Relaxed structures from a DFT study of Os on Mo's site in free-standing monolayer 2H-MoS2

They can include metastable forms and reference structures, such as a clean host or a free molecule. Learned potentials proposed many of the starting structures, and made any amorphous part.

A slab (Mo35OsS72, charge -1, net moment 3 μB), relaxed in r2SCAN+rVV10:
108
Lattice="19.0338 0 0 -9.5169 16.4837 0 0 0 19" pbc="T T F"
S 6.344 1.828 7.947
S 9.514 1.829 7.945
S 12.685 1.832 7.946
S 15.855 1.834 7.947
S -1.582 4.593 7.938
S 1.583 4.606 7.929
S 4.756 4.579 7.947
S 7.929 4.577 7.946
S 11.101 4.577 7.946
S 14.276 4.582 7.947
S -3.172 7.329 7.945
S -0.001 7.337 7.945
S 3.172 7.333 7.945
S 6.342 7.324 7.945
S 9.515 7.324 7.946
S 12.689 7.325 7.946
S -4.755 10.071 7.945
S -1.584 10.074 7.943
S 1.584 10.075 7.943
S 4.754 10.07 7.944
S 7.929 10.069 7.946
S 11.107 10.071 7.947
S -6.331 12.817 7.938
S -3.164 12.814 7.945
S 0 12.817 7.943
S 3.163 12.815 7.943
S 6.332 12.81 7.948
S 9.515 12.811 7.946
S 7.871 15.532 7.916
S -4.737 15.551 7.929
S -1.58 15.564 7.945
S 1.582 15.565 7.944
S 4.745 15.562 7.947
S 0.002 1.78 8.002
S 3.165 1.826 7.96
S -7.977 15.595 8.002
Mo 4.764 2.75 9.5
Mo 7.931 2.745 9.5
Mo 11.099 2.746 9.5
Mo 14.27 2.749 9.5
Mo 1.596 2.814 9.5
Mo 17.42 2.782 9.5
Mo -3.168 5.499 9.5
Mo 0.005 5.509 9.5
Mo 3.168 5.505 9.5
Mo 6.344 5.494 9.5
Mo 9.515 5.492 9.5
Mo 12.688 5.493 9.5
Mo -4.757 8.242 9.5
Mo -1.586 8.248 9.5
Mo 1.586 8.248 9.5
Mo 4.757 8.243 9.5
Mo 7.928 8.238 9.5
Mo 11.101 8.24 9.5
Mo -6.337 10.989 9.5
Mo -3.167 10.985 9.5
Mo 0 10.988 9.5
Mo 3.168 10.986 9.5
Mo 6.337 10.982 9.5
Mo 9.517 10.982 9.5
Mo -4.744 13.734 9.5
Mo -1.58 13.732 9.5
Mo 1.581 13.733 9.5
Mo 4.743 13.727 9.5
Mo 7.918 13.719 9.5
Mo 11.117 13.693 9.5
Os 9.375 16.402 9.501
Mo -6.282 16.458 9.501
Mo -3.166 16.474 9.5
Mo 0.001 16.481 9.5
Mo 3.163 16.48 9.5
Mo 6.326 16.479 9.499
S 0.001 1.78 10.999
S 3.165 1.827 11.041
S -7.976 15.594 10.999
S 6.344 1.828 11.053
S 9.515 1.829 11.055
S 12.685 1.832 11.054
S 15.854 1.834 11.053
S -1.582 4.593 11.062
S 1.583 4.606 11.071
S 4.757 4.58 11.053
S 7.929 4.577 11.054
S 11.101 4.577 11.054
S 14.276 4.581 11.052
S -3.172 7.329 11.055
S -0.001 7.337 11.055
S 3.172 7.333 11.055
S 6.342 7.324 11.054
S 9.515 7.324 11.054
S 12.689 7.325 11.053
S -4.755 10.071 11.055
S -1.584 10.074 11.056
S 1.584 10.075 11.056
S 4.754 10.07 11.056
S 7.929 10.069 11.054
S 11.107 10.071 11.052
S -6.331 12.817 11.061
S -3.164 12.814 11.055
S 0 12.817 11.056
S 3.163 12.815 11.056
S 6.332 12.81 11.052
S 9.515 12.811 11.054
S 7.871 15.531 11.084
S -4.736 15.55 11.071
S -1.58 15.564 11.055
S 1.582 15.565 11.056
S 4.745 15.562 11.052

A slab (Mo35OsS72, charge -1, net moment 3 μB), relaxed in HSE06:
108
Lattice="18.902 0 0 -9.451 16.3696 0 0 0 19" pbc="T T F"
S 1.575 4.624 7.912
S -1.567 10.005 7.949
S 1.578 10.01 7.949
S -6.274 12.717 7.937
S 0.006 12.729 7.949
S 3.144 12.728 7.949
S -4.681 15.421 7.917
S 7.809 15.422 7.924
S 0.024 1.802 7.999
S 3.116 1.799 7.985
S 6.29 1.81 7.956
S 9.445 1.816 7.953
S 12.595 1.818 7.953
S 15.747 1.822 7.952
S 4.717 4.543 7.956
S 7.869 4.542 7.955
S 11.023 4.545 7.953
S 14.178 4.547 7.956
S -1.568 4.554 7.955
S -3.146 7.275 7.952
S 0 7.298 7.951
S 3.155 7.295 7.951
S 6.299 7.272 7.952
S 9.45 7.271 7.953
S 12.602 7.272 7.953
S -4.716 9.995 7.952
S 4.724 10.005 7.95
S 7.875 9.998 7.953
S 11.032 10 7.956
S -3.131 12.717 7.952
S 6.286 12.719 7.953
S 9.444 12.725 7.956
S -7.954 15.495 8.042
S -1.564 15.453 7.952
S 1.572 15.457 7.951
S 4.707 15.455 7.953
Mo 4.72 2.725 9.5
Mo 7.87 2.721 9.5
Mo 11.02 2.726 9.5
Mo 14.172 2.726 9.5
Mo 17.316 2.74 9.5
Mo 1.567 2.878 9.5
Mo -3.145 5.46 9.5
Mo 0.009 5.489 9.5
Mo 3.146 5.482 9.5
Mo 6.294 5.455 9.5
Mo 9.447 5.453 9.5
Mo 12.6 5.454 9.5
Mo -4.721 8.179 9.5
Mo -1.574 8.194 9.5
Mo 1.578 8.201 9.5
Mo 4.728 8.192 9.5
Mo 7.874 8.179 9.5
Mo 11.027 8.18 9.5
Mo -6.284 10.906 9.5
Mo -3.138 10.903 9.5
Mo 0.006 10.914 9.5
Mo 3.149 10.914 9.5
Mo 6.295 10.908 9.5
Mo 9.45 10.904 9.5
Mo -4.7 13.624 9.5
Mo -1.562 13.633 9.5
Mo 1.575 13.639 9.5
Mo 4.712 13.632 9.499
Mo 7.851 13.623 9.5
Mo 11.058 13.577 9.5
Mo -6.201 16.292 9.5
Mo -3.14 16.35 9.5
Mo 0.003 16.366 9.5
Mo 3.14 16.367 9.5
Mo 6.276 16.363 9.5
Os 9.258 16.354 9.5
S 0.024 1.802 11.001
S 3.116 1.799 11.015
S 6.29 1.81 11.044
S 9.445 1.816 11.047
S 12.595 1.818 11.046
S 15.746 1.822 11.047
S 4.718 4.543 11.044
S 7.869 4.542 11.045
S 11.023 4.545 11.046
S 14.178 4.547 11.044
S -1.568 4.554 11.045
S -3.146 7.275 11.047
S 0 7.298 11.049
S 3.155 7.295 11.048
S 6.299 7.272 11.047
S 9.45 7.271 11.046
S 12.602 7.272 11.046
S -4.716 9.995 11.047
S 4.724 10.005 11.049
S 7.875 9.998 11.046
S 11.032 10 11.043
S -3.131 12.717 11.047
S 3.144 12.728 11.05
S 6.286 12.719 11.046
S 9.444 12.725 11.043
S -7.954 15.495 10.958
S -1.564 15.453 11.048
S 1.572 15.457 11.049
S 4.707 15.455 11.046
S 1.575 4.624 11.088
S -1.567 10.005 11.05
S 1.578 10.01 11.05
S -6.274 12.717 11.062
S 0.006 12.729 11.05
S -4.681 15.42 11.083
S 7.809 15.422 11.075

A slab (Mo35OsS72, charge -2), relaxed in r2SCAN+rVV10:
108
Lattice="19.0338 0 0 -9.5169 16.4837 0 0 0 19" pbc="T T F"
S 3.201 1.835 7.947
S 6.356 1.833 7.947
S 9.516 1.834 7.945
S 12.675 1.834 7.948
S 15.827 1.841 7.946
S -1.581 4.565 7.934
S 1.578 4.564 7.933
S 4.758 4.595 7.947
S 7.93 4.586 7.947
S 11.102 4.587 7.947
S 14.272 4.597 7.947
S -3.166 7.323 7.945
S 3.167 7.323 7.944
S 6.344 7.337 7.946
S 9.516 7.339 7.947
S 12.689 7.337 7.947
S -4.749 10.071 7.943
S -1.58 10.063 7.943
S 1.583 10.065 7.943
S 4.751 10.074 7.944
S 7.929 10.092 7.949
S 11.105 10.091 7.948
S -6.324 12.819 7.944
S -3.155 12.808 7.945
S 0.002 12.81 7.943
S 3.16 12.811 7.946
S 6.33 12.826 7.944
S -7.839 15.567 7.934
S -4.707 15.551 7.927
S -1.572 15.559 7.942
S 1.574 15.56 7.942
S 4.709 15.554 7.925
S 7.852 15.584 7.947
S 0 7.313 7.95
S 9.517 12.847 7.954
S -0.003 1.64 8.073
Mo 3.291 0.017 9.499
Mo 15.737 0.028 9.5
Mo 1.642 2.764 9.499
Mo 4.772 2.763 9.499
Mo 7.936 2.753 9.499
Mo 11.095 2.754 9.499
Mo 14.257 2.767 9.5
Mo 17.385 2.764 9.5
Mo -3.16 5.497 9.5
Mo 0 5.474 9.5
Mo 3.157 5.496 9.499
Mo 6.345 5.505 9.499
Mo 9.516 5.503 9.499
Mo 12.686 5.507 9.5
Mo -4.751 8.244 9.499
Mo -1.584 8.237 9.5
Mo 1.585 8.238 9.5
Mo 4.752 8.246 9.499
Mo 7.93 8.257 9.499
Mo 11.104 8.257 9.499
Mo -6.329 10.989 9.499
Mo -3.161 10.979 9.499
Mo 0.001 10.979 9.499
Mo 3.164 10.981 9.5
Mo 6.33 10.994 9.5
Mo 9.518 11.011 9.499
Mo -7.885 13.749 9.499
Mo -4.731 13.734 9.499
Mo -1.574 13.728 9.499
Mo 1.577 13.73 9.5
Mo 4.737 13.738 9.5
Mo 7.892 13.755 9.5
Os 9.535 16.164 9.5
Mo -3.152 16.468 9.499
Mo 0.001 16.481 9.499
Mo 3.151 16.468 9.5
S -0.003 1.639 10.926
S 0 7.313 11.049
S 7.93 10.092 11.049
S 11.105 10.091 11.05
S 9.518 12.846 11.045
S 3.201 1.835 11.051
S 6.356 1.833 11.05
S 9.515 1.834 11.053
S 12.674 1.834 11.051
S 15.827 1.841 11.054
S -1.581 4.565 11.066
S 1.579 4.564 11.066
S 4.758 4.594 11.051
S 7.93 4.586 11.051
S 11.101 4.587 11.052
S 14.272 4.597 11.053
S -3.167 7.323 11.055
S 3.167 7.323 11.054
S 6.344 7.337 11.052
S 9.516 7.339 11.051
S 12.689 7.337 11.052
S -4.749 10.071 11.055
S -1.58 10.064 11.056
S 1.583 10.065 11.056
S 4.751 10.074 11.055
S -6.323 12.819 11.054
S -3.155 12.809 11.053
S 0.002 12.81 11.056
S 3.16 12.811 11.053
S 6.33 12.826 11.056
S -7.839 15.567 11.064
S -4.707 15.551 11.071
S -1.573 15.56 11.056
S 1.573 15.56 11.057
S 4.709 15.554 11.075
S 7.853 15.584 11.052

A slab (Mo35OsS72, charge -2, net moment 2 μB), relaxed in r2SCAN+rVV10:
108
Lattice="19.0338 0 0 -9.5169 16.4837 0 0 0 19" pbc="T T F"
S 6.345 1.828 7.948
S 9.511 1.832 7.947
S 12.667 1.835 7.948
S 15.815 1.861 7.944
S -1.594 4.593 7.925
S 1.571 4.563 7.944
S 7.926 4.581 7.949
S 11.095 4.586 7.948
S 14.263 4.6 7.948
S -3.168 7.332 7.945
S 3.172 7.32 7.949
S 9.515 7.333 7.949
S 12.688 7.335 7.947
S -4.742 10.067 7.946
S -1.571 10.068 7.945
S 1.595 10.07 7.947
S 4.765 10.079 7.948
S 11.108 10.079 7.948
S -3.144 12.807 7.943
S 0.014 12.813 7.945
S 6.351 12.844 7.942
S -7.815 15.505 7.886
S -4.721 15.552 7.95
S -1.569 15.561 7.946
S 1.586 15.565 7.945
S 4.746 15.571 7.925
S -0.043 1.735 8.027
S 3.17 1.822 7.95
S 4.751 4.574 7.952
S 0.004 7.32 7.95
S 6.343 7.33 7.95
S 7.933 10.086 7.952
S -6.31 12.8 7.95
S 3.181 12.823 7.95
S 9.528 12.833 7.95
S 8.002 15.657 8.03
Mo 15.771 0.055 9.499
Mo 1.591 2.748 9.5
Mo 4.757 2.739 9.501
Mo 7.928 2.747 9.501
Mo 11.089 2.754 9.5
Mo 14.244 2.768 9.499
Mo 17.354 2.804 9.499
Mo -3.165 5.508 9.5
Mo -0.014 5.484 9.5
Mo 3.16 5.487 9.501
Mo 6.339 5.494 9.501
Mo 9.512 5.5 9.501
Mo 12.678 5.507 9.5
Mo -4.752 8.242 9.5
Mo -1.58 8.241 9.5
Mo 1.59 8.24 9.5
Mo 4.758 8.245 9.501
Mo 11.104 8.249 9.501
Mo 7.931 8.252 9.501
Mo -6.324 10.978 9.501
Mo -3.153 10.98 9.5
Mo 0.012 10.984 9.5
Mo 3.178 10.99 9.5
Mo 6.346 11.007 9.5
Mo 9.525 10.999 9.501
Mo -7.888 13.729 9.5
Mo -4.719 13.716 9.501
Mo -1.566 13.729 9.5
Mo 1.591 13.735 9.5
Mo 7.931 13.731 9.5
Mo 4.762 13.756 9.5
Os -9.262 16.348 9.5
Mo -6.312 16.457 9.5
Mo -3.149 16.476 9.501
Mo 0.005 16.482 9.5
Mo 3.167 16.474 9.499
S -0.044 1.735 10.972
S 4.751 4.574 11.05
S 0.004 7.32 11.05
S 7.933 10.087 11.05
S 3.181 12.824 11.05
S 8.001 15.657 10.968
S 3.169 1.822 11.051
S 6.345 1.828 11.054
S 9.512 1.832 11.054
S 12.668 1.834 11.051
S 15.815 1.861 11.054
S -1.594 4.592 11.075
S 1.57 4.563 11.056
S 7.926 4.581 11.053
S 11.095 4.586 11.053
S 14.264 4.599 11.051
S -3.168 7.331 11.055
S 3.172 7.32 11.053
S 6.343 7.33 11.052
S 9.515 7.333 11.053
S 12.689 7.334 11.054
S -4.742 10.066 11.055
S -1.571 10.068 11.055
S 1.595 10.07 11.054
S 4.765 10.08 11.053
S 11.108 10.079 11.054
S -6.31 12.801 11.051
S -3.143 12.807 11.058
S 0.014 12.814 11.055
S 6.35 12.845 11.058
S 9.527 12.834 11.05
S -7.815 15.505 11.114
S -4.721 15.552 11.051
S -1.569 15.561 11.055
S 1.586 15.565 11.055
S 4.746 15.571 11.074

A slab (Mo35OsS72, charge -2), relaxed in r2SCAN+rVV10:
108
Lattice="19.0338 0 0 -9.5169 16.4837 0 0 0 19" pbc="T T F"
S -0.08 2.09 7.686
S 3.129 1.748 7.938
S 6.324 1.805 7.947
S 9.497 1.826 7.947
S 12.657 1.832 7.942
S 15.793 1.844 7.902
S 1.576 4.602 7.899
S 4.741 4.554 7.939
S 14.25 4.614 7.935
S -1.625 4.664 7.88
S 3.175 7.332 7.945
S -3.177 7.36 7.949
S 0.004 7.36 7.931
S 1.584 15.56 7.95
S 4.752 15.563 7.945
S 7.915 4.576 7.95
S 11.083 4.588 7.953
S 6.343 7.331 7.962
S 9.511 7.341 7.976
S 12.68 7.348 7.972
S -4.742 10.072 7.99
S -1.573 10.083 7.966
S 1.603 10.085 7.957
S 4.779 10.09 7.971
S 7.951 10.099 7.999
S 11.109 10.091 8.013
S -6.301 12.783 8.032
S -3.15 12.803 7.988
S 0.016 12.816 7.963
S 3.196 12.827 7.97
S 6.396 12.865 7.997
S -4.75 15.52 8.006
S -1.582 15.548 7.96
S 9.558 12.85 8.071
S -7.899 15.475 8.073
S 8.03 15.727 8.129
Mo 1.505 2.724 9.38
Mo 17.371 2.814 9.378
Mo 15.769 0.071 9.516
Mo 4.723 2.715 9.488
Mo 7.907 2.739 9.501
Mo 11.08 2.749 9.499
Mo 14.243 2.779 9.481
Mo -3.18 5.533 9.488
Mo -0.017 5.514 9.454
Mo 3.156 5.488 9.484
Mo 6.325 5.483 9.502
Mo 9.499 5.493 9.512
Mo 12.673 5.506 9.507
Mo -4.747 8.241 9.53
Mo -1.577 8.249 9.51
Mo 1.591 8.247 9.502
Mo 4.755 8.241 9.513
Mo 7.922 8.244 9.531
Mo 11.1 8.243 9.542
Mo -3.143 10.977 9.543
Mo 0.02 10.988 9.52
Mo 3.183 10.993 9.52
Mo 6.353 11.004 9.541
Mo -1.561 13.725 9.528
Mo 1.596 13.737 9.516
Mo 4.772 13.752 9.531
Mo -3.155 16.469 9.521
Mo -0.001 16.478 9.506
Mo 3.162 16.477 9.504
Mo -6.306 10.956 9.574
Mo 9.528 10.99 9.58
Mo -4.708 13.694 9.574
Mo 7.926 13.779 9.596
Mo -6.331 16.409 9.578
Mo -7.802 13.681 9.654
Os 9.733 16.032 9.797
S -0.07 1.667 10.813
S 3.084 1.844 11.023
S 12.675 1.843 11.045
S 15.85 1.901 11.02
S 1.541 4.523 10.986
S -1.588 4.575 11.005
S 4.725 4.551 11.041
S 14.268 4.598 11.047
S 0.009 7.313 11.049
S 6.314 1.83 11.057
S 9.5 1.832 11.055
S 7.906 4.568 11.058
S 11.088 4.575 11.059
S -3.154 7.323 11.072
S 3.161 7.306 11.055
S 6.327 7.309 11.068
S 9.503 7.314 11.081
S 12.691 7.316 11.081
S -4.713 10.038 11.11
S -1.551 10.059 11.083
S 1.601 10.066 11.071
S 4.758 10.07 11.078
S 7.919 10.067 11.102
S 11.113 10.051 11.12
S -3.11 12.797 11.111
S 0.028 12.816 11.079
S 3.181 12.827 11.075
S 6.338 12.831 11.11
S -4.694 15.554 11.107
S -1.564 15.566 11.075
S 1.585 15.573 11.065
S 4.732 15.589 11.091
S 7.871 15.606 11.136
S -6.235 12.737 11.173
S 9.529 12.805 11.155
S -7.698 15.437 11.314

A slab (Mo35OsS72, charge +2), relaxed in HSE06:
108
Lattice="18.902 0 0 -9.451 16.3696 0 0 0 19" pbc="T T F"
S 3.153 1.82 7.947
S 6.301 1.821 7.949
S 9.449 1.82 7.95
S 12.597 1.821 7.95
S 15.745 1.82 7.947
S 4.728 4.546 7.949
S 7.875 4.547 7.95
S 14.17 4.546 7.95
S 6.301 7.273 7.95
S 9.449 7.272 7.95
S 12.597 7.273 7.95
S 7.876 9.998 7.95
S 11.022 9.998 7.95
S 9.449 12.725 7.947
S -0.002 1.8 7.967
S -1.578 4.544 7.95
S 1.573 4.543 7.95
S 11.022 4.547 7.95
S -3.155 7.271 7.952
S -0.002 7.272 7.952
S 3.151 7.271 7.952
S -4.732 10.001 7.952
S -1.579 10.001 7.952
S 1.575 10.001 7.952
S 4.728 10.002 7.952
S -6.305 12.731 7.95
S -3.154 12.731 7.952
S -0.002 12.732 7.952
S 3.15 12.732 7.952
S 6.301 12.732 7.951
S -7.893 15.468 7.967
S -4.729 15.46 7.95
S -1.579 15.463 7.952
S 1.575 15.463 7.952
S 4.725 15.46 7.951
S 7.889 15.468 7.967
Mo 3.145 -0.001 9.5
Mo 6.294 0.004 9.5
Mo 9.449 0.003 9.5
Mo 12.604 0.004 9.5
Mo 15.753 -0.001 9.5
Os 18.9 -0.001 9.5
Mo 1.572 2.724 9.5
Mo 4.725 2.728 9.5
Mo 7.874 2.729 9.5
Mo 11.023 2.729 9.5
Mo 14.173 2.728 9.5
Mo 17.326 2.724 9.5
Mo -0.002 5.45 9.5
Mo 3.151 5.448 9.5
Mo 15.747 5.448 9.5
Mo 6.301 5.455 9.5
Mo 9.449 5.455 9.5
Mo 12.597 5.455 9.5
Mo -1.579 8.18 9.5
Mo 1.575 8.18 9.5
Mo 4.727 8.181 9.5
Mo 7.875 8.182 9.5
Mo 11.023 8.182 9.5
Mo 14.17 8.181 9.5
Mo -3.156 10.912 9.5
Mo -0.002 10.912 9.5
Mo 3.152 10.912 9.5
Mo 6.306 10.913 9.5
Mo 9.449 10.91 9.5
Mo 12.592 10.913 9.5
Mo -4.732 13.642 9.5
Mo -1.579 13.643 9.5
Mo 1.575 13.643 9.5
Mo 4.728 13.643 9.5
Mo 7.876 13.643 9.5
Mo 11.022 13.642 9.5
S -0.002 1.8 11.033
S -1.577 4.544 11.05
S 1.573 4.543 11.05
S -3.155 7.271 11.048
S -0.002 7.272 11.049
S 3.151 7.271 11.048
S -4.732 10.001 11.048
S -1.579 10.001 11.048
S 1.575 10.001 11.048
S 4.728 10.001 11.048
S -6.305 12.731 11.05
S -3.154 12.732 11.048
S -0.002 12.732 11.048
S 3.15 12.732 11.049
S 6.301 12.732 11.05
S -7.894 15.468 11.033
S -4.73 15.46 11.049
S -1.579 15.463 11.048
S 1.574 15.463 11.048
S 4.725 15.46 11.05
S 7.89 15.468 11.033
S 3.153 1.82 11.053
S 6.301 1.821 11.05
S 9.449 1.82 11.05
S 12.597 1.821 11.051
S 15.745 1.82 11.053
S 4.728 4.546 11.05
S 7.875 4.547 11.05
S 11.022 4.547 11.05
S 14.17 4.546 11.051
S 6.301 7.273 11.05
S 9.449 7.272 11.05
S 12.597 7.273 11.05
S 7.876 9.998 11.051
S 11.022 9.999 11.05
S 9.449 12.725 11.053

A slab (Mo35OsS72, charge +1, net moment 1 μB), relaxed in HSE06:
108
Lattice="18.902 0 0 -9.451 16.3696 0 0 0 19" pbc="T T F"
S 3.184 1.839 7.947
S 1.582 4.553 7.941
S 7.819 15.427 7.933
S -4.717 15.464 7.942
S 0.027 1.758 7.994
S 6.318 1.824 7.952
S 9.457 1.821 7.952
S 12.6 1.817 7.951
S 15.751 1.81 7.951
S -1.567 4.524 7.953
S 11.03 4.549 7.952
S 14.178 4.541 7.953
S 4.739 4.56 7.951
S 7.885 4.552 7.952
S -3.152 7.266 7.955
S -0.003 7.267 7.955
S 3.151 7.276 7.952
S 6.305 7.28 7.952
S 9.454 7.278 7.952
S 12.601 7.275 7.952
S -4.735 10.007 7.955
S -1.583 9.999 7.953
S 1.567 9.998 7.953
S 4.718 9.998 7.952
S 7.874 10.003 7.951
S 11.021 10.008 7.953
S -3.159 12.734 7.955
S -0.009 12.728 7.953
S 3.136 12.724 7.951
S 6.279 12.716 7.951
S 9.443 12.736 7.951
S -6.316 12.751 7.953
S 4.701 15.45 7.951
S -7.915 15.514 7.994
S -1.575 15.461 7.952
S 1.566 15.457 7.953
Mo 3.198 0.035 9.5
Mo 6.305 0.002 9.501
Mo 9.449 0.001 9.501
Mo 12.591 -0.001 9.501
Mo 4.749 2.742 9.5
Mo 7.887 2.733 9.501
Mo 11.031 2.729 9.501
Mo 14.177 2.72 9.501
Mo 17.334 2.707 9.5
Mo 1.629 2.753 9.5
Mo 0.004 5.443 9.5
Mo 15.757 5.441 9.501
Mo 3.154 5.46 9.501
Mo 6.31 5.464 9.501
Mo 9.457 5.46 9.501
Mo 12.604 5.456 9.501
Mo -1.58 8.178 9.501
Mo 1.573 8.179 9.501
Mo 4.725 8.183 9.501
Mo 7.879 8.188 9.501
Mo 11.027 8.188 9.501
Mo 14.173 8.183 9.501
Mo -3.158 10.913 9.501
Mo -0.008 10.909 9.501
Mo 3.142 10.907 9.501
Mo 6.294 10.905 9.501
Mo 9.444 10.918 9.501
Mo 12.59 10.925 9.501
Mo -1.581 13.643 9.501
Mo 1.566 13.637 9.501
Mo 4.708 13.631 9.501
Mo 7.846 13.636 9.5
Mo -4.736 13.652 9.501
Mo 11.011 13.659 9.5
Mo 6.281 16.347 9.5
Os 9.316 16.292 9.5
S 0.027 1.758 11.005
S 6.318 1.824 11.05
S 15.752 1.81 11.049
S -1.567 4.524 11.048
S 11.03 4.549 11.05
S 14.178 4.541 11.048
S 4.738 4.56 11.05
S 7.884 4.552 11.05
S -3.152 7.266 11.047
S -0.003 7.267 11.047
S 3.151 7.275 11.05
S 9.454 7.278 11.05
S 12.601 7.275 11.05
S -4.735 10.007 11.047
S -1.583 9.999 11.049
S 1.567 9.998 11.049
S 4.719 9.998 11.05
S 11.021 10.009 11.048
S -3.16 12.734 11.047
S -0.009 12.728 11.05
S 9.443 12.737 11.049
S -6.317 12.751 11.048
S -7.915 15.514 11.005
S 3.184 1.838 11.053
S 9.457 1.821 11.05
S 12.6 1.817 11.051
S 1.582 4.553 11.059
S 6.305 7.28 11.05
S 7.874 10.004 11.051
S 3.136 12.724 11.051
S 6.28 12.717 11.05
S 4.702 15.45 11.05
S 7.819 15.428 11.067
S -4.718 15.464 11.059
S -1.575 15.461 11.05
S 1.567 15.457 11.05

A slab (Mo35OsS72, charge +1, net moment 1 μB), relaxed in HSE06:
108
Lattice="18.902 0 0 -9.451 16.3696 0 0 0 19" pbc="T T F"
S 6.299 1.819 7.95
S 15.714 1.841 7.946
S -1.586 4.554 7.941
S -3.138 12.725 7.95
S -7.82 15.428 7.932
S 4.714 15.466 7.941
S -0.031 1.758 7.995
S 3.148 1.811 7.951
S 9.442 1.822 7.951
S 12.58 1.826 7.951
S 1.563 4.525 7.953
S 4.721 4.542 7.952
S 7.869 4.55 7.951
S 11.014 4.554 7.951
S 14.16 4.562 7.951
S -3.154 7.277 7.951
S 0 7.268 7.954
S 3.149 7.267 7.954
S 6.298 7.277 7.951
S 9.445 7.28 7.951
S 12.594 7.281 7.951
S -4.721 9.999 7.951
S -1.57 9.999 7.952
S 1.581 10.001 7.952
S 4.732 10.009 7.954
S 7.878 10.01 7.952
S 11.025 10.005 7.95
S -6.282 12.718 7.95
S 0.007 12.73 7.952
S 3.157 12.735 7.954
S 9.456 12.738 7.951
S 6.314 12.753 7.953
S -4.704 15.451 7.95
S -1.569 15.459 7.951
S 1.572 15.463 7.951
S 7.913 15.517 7.995
Mo 6.308 0 9.5
Mo 9.45 0.003 9.5
Mo 12.594 0.004 9.5
Mo 15.7 0.038 9.5
Mo 1.564 2.708 9.5
Mo 4.722 2.721 9.5
Mo 7.869 2.731 9.5
Mo 11.011 2.735 9.5
Mo 14.149 2.744 9.5
Mo 17.268 2.754 9.5
Mo -0.008 5.444 9.5
Mo 3.142 5.442 9.5
Mo 6.295 5.457 9.5
Mo 9.442 5.462 9.5
Mo 12.588 5.466 9.5
Mo 15.745 5.461 9.5
Mo -1.576 8.18 9.5
Mo 1.577 8.18 9.5
Mo 4.726 8.184 9.5
Mo 7.872 8.19 9.5
Mo 11.02 8.19 9.5
Mo 14.174 8.185 9.5
Mo -6.297 10.907 9.5
Mo -3.145 10.909 9.5
Mo 0.006 10.91 9.5
Mo 3.156 10.914 9.5
Mo 6.309 10.928 9.5
Mo 9.455 10.92 9.5
Mo -7.848 13.637 9.5
Mo -4.71 13.633 9.5
Mo -1.569 13.639 9.5
Mo 1.579 13.644 9.5
Mo 4.733 13.654 9.5
Mo 7.888 13.661 9.5
Os -9.318 16.293 9.5
Mo -6.284 16.348 9.5
S -0.031 1.758 11.005
S 3.148 1.811 11.049
S 6.299 1.819 11.05
S 9.442 1.822 11.049
S 12.58 1.826 11.049
S 1.563 4.525 11.047
S 4.721 4.542 11.047
S 7.869 4.55 11.049
S 11.014 4.554 11.049
S 14.16 4.562 11.049
S -3.154 7.277 11.049
S 0 7.268 11.046
S 3.149 7.267 11.046
S 6.298 7.277 11.049
S 9.445 7.28 11.049
S 12.594 7.281 11.049
S -4.721 9.999 11.049
S -1.57 9.999 11.048
S 1.581 10.001 11.048
S 4.732 10.009 11.046
S 7.878 10.011 11.048
S 11.025 10.005 11.05
S -6.282 12.718 11.05
S -3.138 12.725 11.05
S 0.007 12.73 11.048
S 3.157 12.735 11.046
S 9.457 12.738 11.049
S 6.314 12.753 11.047
S -4.704 15.451 11.049
S -1.569 15.459 11.049
S 1.572 15.463 11.049
S 7.913 15.517 11.005
S 15.714 1.841 11.053
S -1.586 4.554 11.059
S -7.82 15.428 11.068
S 4.714 15.466 11.059
